Relaxed structures from a DFT study of the reaction Si-H + HF → Si-F + H2 of one molecule with one Si-H bond in hydrogenated amorphous silicon carbide (SiC:H) with 42% H (modelled as Si40C44H60)

They can include metastable forms, forms that only their symmetry keeps from distorting, and reference structures, such as a clean host or a free molecule. Many lattices were held, and may come from another functional. Learned potentials proposed many of the starting structures, and made any amorphous part.

A cell of the film with the gas or its products, at a minimum along the reaction's path (44 C, 1 F, 61 H and 40 Si atoms), relaxed in r2SCAN+rVV10:
146
Lattice="11.5108 0.0147 0.3365 0.017 11.3964 0.351 0.337 0.3487 11.2962" pbc="T T T"
C 2.86 0.769 0.278
H 0.662 6.466 0.266
H 7.411 1.247 0.36
Si 1.104 1.453 0.438
H 10.248 3.798 0.46
H 6.617 8.054 0.523
C 4.224 3.687 0.579
H 8.911 6.188 0.601
H 3.303 4.269 0.697
C 8.014 0.494 0.918
C 11.135 0.318 1.003
Si 10.338 8.069 0.962
H 5.347 10.141 1.095
Si 9.594 1.475 1.236
H 6.917 5.337 1.427
C 9.423 6.561 1.498
H 4.642 3.486 1.569
Si 1.678 8.909 1.699
H 10.173 5.796 1.753
C 1.044 2.518 1.989
H 1.785 3.329 2.016
C 5.249 10.501 2.126
H 1.914 5.7 2.207
Si 3.57 11.422 2.246
Si 6.721 0.155 2.281
H 4.709 6.682 2.273
H 6.699 8.448 2.372
C 11.23 8.898 2.433
H 6.199 1.543 2.495
H 11.572 3 2.456
H 7.769 4.254 2.507
C 7.168 5.175 2.484
H 9.633 1.974 2.643
Si 2.318 7.043 2.703
H 8.284 8.983 2.781
Si 8.285 6.632 2.935
C 2.761 9.862 2.918
Si 11.021 10.678 2.864
H 6.237 4.979 3.009
H 3.77 2.255 3.079
C 4.187 7.191 3.098
C 7.474 8.313 3.133
Si 4.429 9.109 3.202
C 3.349 1.261 3.27
H 9.641 10.85 3.367
Si 1.501 1.467 3.537
H 11.403 4.953 3.81
C 0.643 11.167 4.014
H 3.84 0.87 4.168
C 1.236 7.723 4.184
Si 10.879 8.09 4.204
H 4.117 4.791 4.296
H 1.888 5.069 4.299
C 7.295 11.012 4.358
C 9.386 6.643 4.454
Si 1.81 9.691 4.488
H 8.332 11.321 4.497
H 0.621 3.415 4.634
H 6.673 0.235 4.688
Si 4.517 6.183 4.686
Si 6.926 9.204 4.722
H 8.549 3.713 4.757
H 6.467 4.779 4.934
Si 10.464 5.245 4.933
C 5.078 9.256 4.941
H 10.012 2.757 5.015
H 9.792 0.43 5.075
C 1.234 2.61 5.051
H 2.223 3.074 5.185
Si 1.603 6.208 5.197
C 9.493 3.672 5.316
C 6.279 5.765 5.377
H 4.81 8.291 5.401
H 4.53 0.345 5.808
Si 7.986 6.58 5.805
C 10.597 9.161 5.771
Si 11.015 11.038 5.759
C 3.204 6.604 6.065
C 7.573 8.319 6.276
H 5.971 5.514 6.406
C 11.491 5.923 6.404
C 2.527 9.813 6.388
Si 4.408 10.269 6.351
H 8.273 11.475 6.52
Si 0.609 2.129 6.772
H 3.432 5.868 6.853
Si 9.082 9.15 6.898
Si 11.405 7.789 6.989
Si 2.336 8.042 7.006
C 11.556 0.346 7.058
Si 9.215 3.808 7.143
C 8.449 5.538 7.38
C 8.487 10.902 7.425
H 5.396 7.151 7.523
H 8.161 2.824 7.614
Si 0.289 4.918 7.613
H 1.742 4.597 7.713
H 7.444 5.246 7.732
Si 6.393 8.225 7.736
H 3.806 0.408 7.918
H 6.405 1.055 7.941
C 5.508 9.862 7.864
Si 1.543 10.78 7.851
C 10.822 3.346 8.012
C 10.017 8.081 8.229
H 4.496 3.058 8.425
Si 6.9 11.039 8.424
Si 9.992 11.4 8.415
C 2.861 0.308 8.469
Si 2.198 2.066 8.575
Si 8.889 6.72 8.778
C 2.734 7.791 8.814
H 4.873 9.834 8.76
H 7.421 3.234 8.919
H 2.583 6.717 9.001
H 3.799 7.979 8.993
C 3.664 3.098 9.141
H 11.538 5.78 9.137
H 3.388 4.154 9.259
C 7.337 7.647 9.286
Si 10.426 9.434 9.442
C 0.66 10.057 9.405
C 9.944 0.891 9.671
F 7.079 3.725 9.658
Si 10.703 2.613 9.778
H 6.657 6.92 9.761
C 0.935 2.03 9.918
H 9.381 5.95 9.953
Si 1.7 8.693 10.09
C 7.258 10.658 10.2
H 4.807 10.966 10.446
H 11.49 6.984 10.485
Si 7.717 8.898 10.641
Si 3.364 11.178 10.597
H 5.625 1.832 10.667
Si 4.303 2.497 10.841
H 6.402 11.034 10.762
Si 11.611 11.703 10.768
C 0.513 7.554 10.909
C 9.512 9.404 11.106
Si 8.807 11.23 11.05
H 8.947 3.699 11.236
C 9.976 3.332 11.346
H 5.282 4.657 11.329
C 2.778 9.545 11.306
H 3.708 8.968 11.469

A cell of the film with the gas or its products, at a minimum along the reaction's path (44 C, 1 F, 61 H and 40 Si atoms), relaxed in r2SCAN+rVV10:
146
Lattice="11.5108 0.0147 0.3365 0.017 11.3964 0.351 0.337 0.3487 11.2962" pbc="T T T"
C 2.887 0.799 0.328
H 0.693 6.481 0.323
H 7.429 1.239 0.413
Si 1.121 1.473 0.489
H 10.212 3.822 0.495
C 4.149 3.762 0.62
H 6.648 8.046 0.581
H 3.21 4.32 0.699
H 8.945 6.196 0.655
C 8.036 0.492 0.974
Si 10.364 8.08 1.017
C 11.157 0.334 1.057
H 5.367 10.155 1.151
Si 9.61 1.483 1.285
H 6.954 5.341 1.474
H 4.539 3.59 1.627
C 9.452 6.571 1.554
H 10.203 5.808 1.813
Si 1.701 8.93 1.75
C 1.057 2.533 2.044
H 1.792 3.35 2.077
H 0.071 2.994 2.177
C 5.268 10.517 2.181
Si 6.745 0.161 2.341
H 1.928 5.721 2.257
H 4.726 6.7 2.323
Si 3.592 11.443 2.299
H 6.709 8.447 2.429
C 7.192 5.183 2.535
C 11.251 8.915 2.487
H 6.227 1.553 2.552
H 7.785 4.258 2.573
H 9.645 1.993 2.688
Si 2.335 7.062 2.755
H 8.293 8.993 2.827
Si 11.042 10.694 2.919
H 6.252 4.998 3.049
Si 8.308 6.642 2.988
C 2.78 9.882 2.972
H 3.786 2.276 3.135
C 4.204 7.208 3.149
C 7.489 8.318 3.185
C 3.369 1.28 3.324
Si 4.447 9.126 3.256
H 9.661 10.869 3.419
Si 1.519 1.482 3.591
H 11.423 4.967 3.861
C 0.66 11.182 4.07
H 3.86 0.89 4.224
C 1.256 7.739 4.236
H 4.14 4.809 4.347
H 1.909 5.086 4.348
Si 10.898 8.105 4.258
C 7.317 11.015 4.413
C 9.406 6.656 4.508
Si 1.829 9.707 4.543
H 8.352 11.325 4.557
H 6.694 0.233 4.744
H 0.639 3.429 4.686
Si 4.539 6.2 4.739
H 8.562 3.736 4.824
Si 6.944 9.21 4.776
H 6.492 4.806 4.965
Si 10.485 5.257 4.984
C 5.096 9.266 4.995
H 9.806 0.441 5.132
H 6.03 2.458 5.132
C 1.251 2.624 5.104
H 10.024 2.772 5.069
H 2.24 3.088 5.241
Si 1.624 6.223 5.248
C 9.511 3.689 5.375
C 6.301 5.783 5.422
H 4.826 8.3 5.452
H 6.31 2.437 5.825
C 10.615 9.174 5.827
Si 11.031 11.051 5.814
H 4.547 0.35 5.868
Si 8.004 6.594 5.859
C 3.224 6.618 6.118
C 7.591 8.329 6.33
H 5.995 5.506 6.445
C 2.544 9.825 6.442
Si 4.426 10.275 6.409
C 11.513 5.936 6.456
H 8.284 11.494 6.587
Si 0.622 2.142 6.823
H 3.453 5.88 6.904
Si 11.425 7.8 7.042
Si 9.097 9.164 6.954
C 11.57 0.358 7.113
Si 2.354 8.054 7.06
Si 9.244 3.836 7.192
C 8.476 5.55 7.434
C 8.498 10.911 7.486
H 5.427 7.139 7.579
F 8.1 2.821 7.734
Si 0.312 4.928 7.664
H 1.762 4.599 7.757
H 7.475 5.223 7.777
Si 6.41 8.226 7.789
C 5.52 9.854 7.921
Si 1.562 10.794 7.904
H 3.823 0.43 7.965
H 6.374 1.037 8.011
C 10.837 3.36 8.06
C 10.04 8.09 8.284
C 2.879 0.328 8.518
H 4.509 3.056 8.462
Si 6.905 11.044 8.484
Si 10.004 11.408 8.471
Si 2.21 2.083 8.622
Si 8.911 6.732 8.828
H 4.883 9.826 8.816
C 2.754 7.799 8.869
H 3.822 7.975 9.044
H 2.592 6.726 9.055
C 3.678 3.12 9.179
H 11.569 5.789 9.191
H 3.405 4.18 9.272
C 7.358 7.654 9.341
Si 10.449 9.443 9.495
C 0.685 10.068 9.459
C 9.967 0.892 9.728
Si 10.71 2.618 9.821
H 6.676 6.93 9.817
C 0.948 2.048 9.969
H 9.395 5.954 10.004
Si 1.73 8.71 10.146
C 7.276 10.657 10.26
H 11.525 7.001 10.539
H 4.835 11.011 10.493
Si 3.389 11.206 10.644
H 5.668 1.966 10.736
Si 7.741 8.901 10.698
H 6.424 11.032 10.827
Si 11.632 11.713 10.821
Si 4.3 2.55 10.894
C 0.544 7.57 10.968
Si 8.827 11.232 11.103
C 9.536 9.408 11.159
H 8.928 3.675 11.269
C 9.967 3.334 11.384
H 5.204 4.755 11.39
C 2.807 9.572 11.358
H 3.739 8.998 11.526

A cell of the film after the reaction, with the volatile product taken out (44 C, 1 F, 59 H and 40 Si atoms), relaxed in r2SCAN+rVV10:
144
Lattice="11.5108 0.0147 0.3365 0.017 11.3964 0.351 0.337 0.3487 11.2962" pbc="T T T"
C 2.889 0.798 0.327
H 0.698 6.48 0.322
H 7.432 1.238 0.411
Si 1.123 1.472 0.487
H 10.213 3.822 0.492
C 4.145 3.764 0.617
H 6.653 8.047 0.579
H 3.204 4.319 0.694
H 8.946 6.197 0.654
C 8.039 0.491 0.971
Si 10.368 8.079 1.015
C 11.16 0.332 1.054
H 5.372 10.153 1.15
Si 9.613 1.482 1.282
H 6.936 5.365 1.477
H 4.535 3.596 1.625
C 9.455 6.571 1.552
Si 1.705 8.928 1.748
H 10.204 5.808 1.812
C 1.059 2.533 2.042
H 1.795 3.349 2.074
H 0.073 2.992 2.175
C 5.272 10.517 2.18
Si 6.747 0.163 2.338
H 1.931 5.72 2.256
H 4.73 6.699 2.322
Si 3.596 11.442 2.297
H 6.696 8.43 2.435
H 6.23 1.554 2.548
H 7.797 4.268 2.539
C 7.195 5.188 2.53
C 11.255 8.914 2.486
H 9.65 1.992 2.685
Si 2.339 7.061 2.754
H 8.279 8.998 2.807
Si 11.045 10.693 2.917
Si 8.312 6.645 2.987
C 2.784 9.881 2.97
H 3.791 2.274 3.136
H 6.267 4.986 3.059
C 4.208 7.207 3.149
C 7.488 8.319 3.182
C 3.371 1.279 3.323
Si 4.45 9.126 3.255
H 9.665 10.867 3.417
Si 1.521 1.481 3.589
H 11.43 4.973 3.856
C 0.664 11.181 4.068
H 3.861 0.887 4.222
C 1.26 7.739 4.235
H 4.139 4.805 4.344
H 1.913 5.085 4.347
Si 10.902 8.104 4.257
C 7.321 11.018 4.412
C 9.41 6.656 4.506
Si 1.833 9.707 4.541
H 8.359 11.322 4.55
H 6.704 0.243 4.745
H 0.637 3.426 4.685
Si 4.541 6.196 4.736
H 8.571 3.736 4.816
Si 6.948 9.211 4.775
H 6.489 4.788 4.979
Si 10.491 5.259 4.98
C 5.1 9.266 4.994
H 9.81 0.44 5.13
C 1.253 2.623 5.102
H 10.034 2.774 5.062
H 2.24 3.09 5.237
Si 1.628 6.222 5.247
C 9.519 3.69 5.368
C 6.303 5.772 5.424
H 4.83 8.301 5.451
C 10.619 9.172 5.825
Si 11.035 11.049 5.813
H 4.559 0.352 5.867
Si 8.007 6.589 5.856
C 3.228 6.617 6.116
C 7.594 8.325 6.327
C 2.549 9.826 6.44
Si 4.432 10.276 6.408
H 5.995 5.516 6.452
C 11.517 5.935 6.453
H 8.291 11.489 6.585
Si 0.626 2.139 6.821
H 3.456 5.88 6.903
Si 11.429 7.8 7.04
Si 9.101 9.16 6.952
C 11.575 0.356 7.111
Si 2.359 8.054 7.058
Si 9.247 3.831 7.186
C 8.48 5.546 7.432
C 8.503 10.906 7.485
H 5.429 7.138 7.58
F 8.101 2.814 7.714
Si 0.315 4.926 7.66
H 1.764 4.594 7.752
H 7.479 5.219 7.777
Si 6.414 8.225 7.788
C 5.525 9.854 7.92
Si 1.566 10.793 7.902
H 3.827 0.429 7.965
H 6.38 1.037 8.002
C 10.839 3.357 8.056
C 10.044 8.087 8.282
C 2.883 0.326 8.517
H 4.515 3.051 8.462
Si 6.91 11.044 8.481
Si 10.008 11.405 8.469
Si 2.214 2.082 8.621
Si 8.916 6.729 8.826
H 4.888 9.826 8.815
C 2.759 7.799 8.866
H 3.827 7.979 9.041
H 2.599 6.726 9.052
C 3.682 3.118 9.177
H 11.573 5.786 9.188
H 3.411 4.178 9.268
C 7.363 7.651 9.339
Si 10.454 9.441 9.494
C 0.689 10.066 9.457
C 9.971 0.891 9.725
Si 10.713 2.617 9.818
H 6.681 6.927 9.816
C 0.951 2.047 9.967
H 9.4 5.951 10.001
Si 1.734 8.709 10.144
C 7.28 10.655 10.257
H 11.529 6.999 10.538
H 4.838 11.011 10.491
Si 3.393 11.205 10.643
H 5.671 1.968 10.738
Si 7.746 8.899 10.696
H 6.428 11.028 10.825
Si 11.636 11.712 10.819
Si 4.301 2.55 10.893
C 0.549 7.568 10.966
Si 8.831 11.23 11.101
C 9.541 9.407 11.157
H 8.931 3.672 11.265
C 9.97 3.333 11.381
H 5.198 4.759 11.386
C 2.811 9.57 11.356
H 3.743 8.997 11.524

A cell of the film with the gas or its products, at a minimum along the reaction's path (44 C, 1 F, 61 H and 40 Si atoms), relaxed in r2SCAN+rVV10:
146
Lattice="11.4474 0.0899 0.2457 0.0923 10.924 -0.1013 0.2457 -0.1011 11.2469" pbc="T T T"
Si 3.024 0.979 0.205
C 1.902 2.493 0.155
H 6.306 9.322 0.439
H 2.829 9.493 0.376
C 2.152 10.36 0.41
C 3.376 5.406 0.489
H 5.33 0.551 0.982
C 9.495 5.023 1.016
Si 5.147 5.871 0.978
C 8.665 8.034 0.987
Si 10.507 8.644 1.006
C 10.591 2.037 1.053
H 7.346 2.755 1.072
H 10.502 5.421 1.206
H 4.866 7.287 1.264
C 4.426 0.982 1.43
H 11.344 7.485 1.426
H 2.885 5.389 1.475
Si 9.558 0.534 1.553
Si 0.747 2.489 1.689
H 5.406 3.671 1.794
H 4.686 1.948 1.865
H 9.045 4.837 2.004
Si 1.237 10.362 2.031
H 7.328 9.991 2.061
C 10.815 10.099 2.174
H 4.145 0.321 2.251
H 0.689 3.829 2.336
C 5.595 4.616 2.326
H 2.082 8.076 2.345
H 7.307 1.182 2.396
H 6.681 4.629 2.494
H 5.463 8.266 2.641
H 6.391 6.796 2.728
Si 7.79 8.728 2.652
C 1.321 1.155 2.876
C 8.298 1.16 2.855
C 2.175 9.002 2.929
H 3.235 9.286 2.907
H 8.601 2.205 2.992
H 6.08 10.722 2.987
H 2.37 1.353 3.129
C 6.268 7.773 3.196
H 5.697 0.212 3.627
H 8.576 6.198 3.638
H 10.752 7.905 3.563
H 3.344 5.091 3.72
H 0.777 1.223 3.822
Si 10.482 9.324 3.876
H 4.425 2.006 3.956
Si 4.706 4.524 3.97
H 1.936 8.775 3.965
H 7.854 3.522 4.064
H 10.553 4.395 4.12
H 0.791 6.854 4.103
C 8.672 9.387 4.217
Si 8.251 0.41 4.598
H 10.526 1.478 4.61
C 4.567 2.784 4.714
C 8.7 6.281 4.728
Si 5.529 7.371 4.893
H 4.099 7.775 4.931
F 4.619 10.052 4.889
C 7.684 3.504 5.146
C 0.383 6.522 5.057
Si 10.402 5.449 5.175
H 0.928 9.958 5.212
C 5.569 5.565 5.264
C 9.802 1.354 5.421
H 1.973 2.153 5.412
Si 8.387 7.982 5.489
Si 7.38 5.271 5.598
H 1.152 5.941 5.57
C 11.346 9.677 5.561
Si 6.141 2.514 5.68
H 2.668 5.154 5.731
C 6.695 0.707 5.821
Si 3.188 2.728 6.046
Si 5.769 10.023 6.045
Si 9.185 3.004 6.144
C 6.599 8.255 6.154
H 8.158 9.958 6.306
C 3.043 4.516 6.532
Si 11.323 8.01 6.469
Si 10.373 10.939 6.558
C 10.227 4.553 6.827
Si 4.795 4.991 6.908
C 9.542 7.738 6.994
C 8.709 10.387 7.129
H 0.819 2.749 7.302
C 5.735 3.377 7.35
H 2.425 4.655 7.419
Si 7.521 0.906 7.52
C 7.588 5.675 7.476
H 1.643 6.875 7.517
H 4.293 8.879 7.487
C 4.805 9.84 7.599
C 8.452 2.516 7.712
C 0.932 7.676 7.75
H 2.901 0.9 7.793
C 3.406 1.866 7.751
Si 9.343 6.04 7.801
H 4.038 10.588 7.76
Si 6.545 7.264 7.865
H 1.541 8.569 7.948
Si 11.432 3.91 8.14
H 3.981 7.023 8.058
Si 7.286 3.946 8.168
C 4.886 6.411 8.161
Si 8.861 8.966 8.239
H 0.378 0.624 8.267
H 2.737 2.517 8.342
H 0.831 4.95 8.323
C 10.789 0.391 8.413
Si 5.076 2.184 8.65
Si 9.668 1.833 8.921
H 2.054 10.104 8.954
C 6.452 0.798 9.063
Si 5.906 9.948 9.086
H 4.849 5.994 9.177
C 7.266 8.579 9.167
H 2.693 4.257 9.459
C 9.905 6.306 9.647
Si 11.56 7.379 9.652
Si 10.182 10.072 9.677
C 10.825 3.035 9.764
H 10.401 5.347 9.88
H 3.801 0.72 10.076
H 1.073 6.44 10.174
H 6.62 6.367 10.228
Si 1.28 10.253 10.216
Si 7.954 1.158 10.296
C 5.022 3.101 10.303
H 5.065 9.71 10.284
Si 6.777 3.944 10.393
Si 0.543 1.73 10.518
C 11.409 9.015 10.559
Si 3.301 3.777 10.728
H 5.208 2.299 11.027
C 6.909 5.707 11.058
Si 7.88 9.04 11.053
C 8.935 10.656 11.059
H 3.17 6.16 11.213
C 7.949 2.76 11.284
Si 8.779 6.249 11.336
Si 9.806 3.262 11.416

A cell of the film after the reaction, with the volatile product taken out (44 C, 1 F, 59 H and 40 Si atoms), relaxed in r2SCAN+rVV10:
144
Lattice="11.4474 0.0899 0.2457 0.0923 10.924 -0.1013 0.2457 -0.1011 11.2469" pbc="T T T"
C 1.923 2.467 0.203
Si 9.557 3.376 0.182
Si 3.061 0.951 0.28
H 6.267 9.396 0.384
H 2.817 9.463 0.401
C 2.159 10.344 0.439
C 3.366 5.401 0.496
H 5.389 0.542 0.976
C 9.472 5.042 1.024
Si 5.134 5.868 0.984
C 8.613 8.078 0.982
Si 10.47 8.662 1.004
C 10.585 2.05 1.079
H 7.336 2.742 1.064
H 10.477 5.439 1.224
H 4.849 7.287 1.256
H 11.283 7.487 1.423
C 4.5 0.927 1.493
H 2.872 5.395 1.481
Si 9.542 0.544 1.554
Si 0.749 2.48 1.723
H 5.348 3.662 1.794
H 4.757 1.896 1.925
H 9.016 4.85 2.008
Si 1.225 10.348 2.048
H 7.096 9.993 2.166
C 10.801 10.108 2.175
H 4.302 0.238 2.321
C 5.571 4.601 2.326
H 2.072 8.06 2.347
H 7.243 1.065 2.403
H 0.698 3.818 2.373
H 6.658 4.585 2.482
H 5.463 8.135 2.622
Si 7.721 8.754 2.663
C 8.244 1.139 2.841
H 6.463 6.71 2.773
C 1.322 1.136 2.899
H 8.469 2.207 2.942
C 2.153 8.979 2.945
H 3.211 9.269 2.938
H 2.378 1.327 3.134
C 6.276 7.695 3.202
H 8.599 6.191 3.638
H 10.744 7.908 3.562
H 3.336 5.09 3.736
H 0.796 1.201 3.856
Si 10.468 9.326 3.872
H 4.431 1.994 3.978
Si 4.697 4.521 3.979
H 1.901 8.734 3.974
H 7.866 3.535 4.066
H 10.573 4.391 4.137
H 0.791 6.861 4.102
C 8.659 9.396 4.208
Si 8.264 0.425 4.592
H 10.543 1.504 4.606
F 4.963 10.029 4.557
C 4.563 2.78 4.728
C 8.717 6.277 4.728
Si 5.534 7.363 4.897
H 4.115 7.809 4.963
C 7.69 3.515 5.148
C 0.393 6.531 5.06
Si 10.417 5.451 5.186
H 0.923 9.964 5.191
C 5.566 5.56 5.272
C 9.815 1.37 5.412
H 1.973 2.147 5.433
Si 8.401 7.977 5.477
Si 7.385 5.278 5.598
H 1.169 5.957 5.57
C 11.343 9.683 5.555
Si 6.149 2.524 5.678
H 2.665 5.149 5.745
C 6.729 0.729 5.798
Si 5.846 10.025 5.934
Si 3.188 2.725 6.066
Si 9.193 3.017 6.145
C 6.627 8.247 6.138
H 8.185 9.968 6.295
C 3.043 4.514 6.548
Si 11.329 8.019 6.47
Si 10.293 0.031 6.655
C 10.237 4.562 6.84
Si 4.797 4.993 6.915
C 9.55 7.745 6.99
C 8.723 10.403 7.123
H 0.829 2.76 7.323
C 5.739 3.38 7.356
H 2.429 4.658 7.436
H 4.277 8.917 7.351
C 4.802 9.874 7.439
Si 7.531 0.919 7.508
C 7.593 5.68 7.476
H 1.647 6.892 7.529
H 4.05 10.639 7.59
C 8.461 2.528 7.714
C 3.4 1.878 7.782
Si 9.346 6.05 7.805
Si 6.554 7.272 7.849
C 0.932 7.691 7.757
H 2.879 0.923 7.863
H 3.99 7.05 8.02
H 1.537 8.586 7.959
C 4.887 6.431 8.148
Si 11.438 3.919 8.158
Si 7.29 3.954 8.171
Si 8.864 8.977 8.227
H 0.387 0.635 8.278
H 0.831 4.963 8.344
C 10.799 0.403 8.414
H 2.752 2.557 8.364
Si 5.079 2.189 8.656
Si 9.676 1.842 8.924
C 6.444 0.799 9.04
Si 5.878 9.953 8.984
H 2.066 10.115 8.982
C 7.254 8.6 9.131
H 4.835 6.039 9.173
H 2.675 4.226 9.49
C 9.896 6.324 9.656
Si 11.556 7.392 9.66
Si 10.182 10.082 9.674
C 10.833 3.038 9.785
H 10.386 5.364 9.896
H 4.98 9.668 10.13
H 3.849 0.713 10.153
H 6.597 6.372 10.232
H 1.068 6.452 10.181
Si 1.286 10.259 10.242
Si 7.949 1.164 10.284
C 5.027 3.097 10.316
Si 6.774 3.951 10.398
Si 0.551 1.728 10.55
C 11.404 9.028 10.566
Si 3.302 3.757 10.754
H 5.223 2.291 11.035
Si 7.848 9.075 11.024
C 6.894 5.714 11.062
C 8.929 10.671 11.051
H 3.16 6.145 11.206
C 7.947 2.763 11.281
Si 8.754 6.273 11.344

A cell of the film with the gas or its products, at a minimum along the reaction's path (44 C, 1 F, 61 H and 40 Si atoms), relaxed in r2SCAN+rVV10:
146
Lattice="11.5108 0.0147 0.3365 0.017 11.3964 0.351 0.337 0.3487 11.2962" pbc="T T T"
C 2.865 0.753 0.338
H 0.672 6.443 0.322
H 7.404 1.196 0.433
Si 1.101 1.429 0.495
H 10.24 3.761 0.514
H 6.623 8.018 0.574
C 4.155 3.684 0.671
H 8.922 6.158 0.655
H 3.215 4.229 0.808
C 8.024 0.445 0.976
Si 10.345 8.04 1.016
C 11.14 0.285 1.058
H 5.336 10.134 1.151
Si 9.6 1.436 1.293
H 6.92 5.329 1.473
C 9.431 6.532 1.553
H 4.587 3.473 1.654
H 10.181 5.768 1.81
Si 1.686 8.887 1.751
C 1.029 2.492 2.047
H 1.762 3.31 2.08
C 5.258 10.49 2.186
Si 6.751 0.092 2.329
H 1.922 5.679 2.26
H 4.715 6.665 2.324
Si 3.572 11.413 2.311
H 6.703 8.415 2.422
H 11.552 2.965 2.513
H 7.754 4.225 2.549
C 7.165 5.153 2.53
C 11.236 8.869 2.488
F 6.215 1.625 2.554
H 9.632 1.934 2.699
Si 2.324 7.023 2.757
H 8.29 8.953 2.833
Si 11.026 10.648 2.921
H 6.229 4.959 3.046
Si 8.289 6.603 2.989
C 2.767 9.844 2.971
H 3.767 2.232 3.147
C 4.193 7.174 3.15
C 7.478 8.285 3.184
C 3.336 1.243 3.335
Si 4.432 9.091 3.258
H 9.645 10.817 3.421
Si 1.491 1.445 3.596
H 11.414 4.942 3.86
C 0.642 11.14 4.07
H 3.826 0.849 4.233
C 1.243 7.7 4.237
H 4.119 4.772 4.338
Si 10.884 8.061 4.259
H 1.897 5.046 4.351
C 7.301 10.982 4.404
C 9.39 6.615 4.507
Si 1.814 9.668 4.543
H 8.335 11.292 4.559
H 6.664 0.215 4.711
H 0.625 3.398 4.695
Si 4.524 6.159 4.736
H 8.566 3.681 4.797
Si 6.929 9.173 4.777
H 6.472 4.753 4.973
Si 10.471 5.216 4.985
C 5.082 9.233 4.996
H 9.792 0.399 5.131
C 1.231 2.587 5.109
H 10.028 2.732 5.063
H 2.224 3.041 5.243
Si 1.609 6.182 5.251
C 9.507 3.647 5.362
C 6.283 5.736 5.423
H 4.808 8.268 5.452
C 10.601 9.132 5.826
Si 11.017 11.009 5.815
H 4.538 0.321 5.865
Si 7.99 6.547 5.858
C 3.21 6.58 6.118
C 7.577 8.289 6.328
C 2.531 9.79 6.443
Si 4.412 10.245 6.408
H 5.975 5.476 6.45
C 11.498 5.898 6.456
H 8.274 11.448 6.578
Si 0.604 2.106 6.828
H 3.44 5.844 6.905
Si 11.409 7.76 7.042
Si 9.085 9.12 6.952
C 11.558 0.32 7.113
Si 2.34 8.017 7.059
Si 9.191 3.75 7.192
C 8.45 5.503 7.431
C 8.488 10.87 7.481
H 5.402 7.118 7.573
H 8.15 2.785 7.651
Si 0.279 4.89 7.666
H 1.733 4.582 7.782
H 7.442 5.211 7.777
Si 6.395 8.196 7.786
C 5.509 9.831 7.919
Si 1.547 10.757 7.905
H 3.809 0.39 7.972
H 6.401 1.022 7.998
C 10.819 3.316 8.063
C 10.02 8.05 8.283
C 2.864 0.29 8.524
H 4.49 3.039 8.488
Si 6.899 11.011 8.479
Si 9.993 11.37 8.469
Si 2.196 2.046 8.631
Si 8.891 6.686 8.824
H 4.873 9.8 8.815
C 2.737 7.762 8.867
H 2.572 6.689 9.049
H 3.804 7.939 9.047
C 3.657 3.087 9.204
H 11.514 5.752 9.188
H 3.374 4.143 9.306
C 7.34 7.618 9.336
Si 10.432 9.403 9.495
C 0.666 10.029 9.459
H 7.069 3.686 9.584
C 9.948 0.857 9.726
Si 10.698 2.581 9.824
H 6.651 6.9 9.812
C 0.932 2.003 9.974
H 9.37 5.917 10.007
H 7.057 4.243 10.082
Si 1.709 8.67 10.145
C 7.261 10.623 10.254
H 11.506 6.959 10.537
H 4.815 10.964 10.502
H 5.637 1.891 10.745
Si 7.723 8.864 10.693
Si 3.369 11.163 10.651
H 6.406 10.996 10.82
Si 11.614 11.673 10.822
Si 4.283 2.5 10.914
C 0.523 7.53 10.966
Si 8.813 11.193 11.099
C 9.518 9.371 11.158
H 8.941 3.656 11.305
C 9.972 3.291 11.4
H 5.179 4.708 11.441
C 2.787 9.527 11.358
H 3.719 8.952 11.523
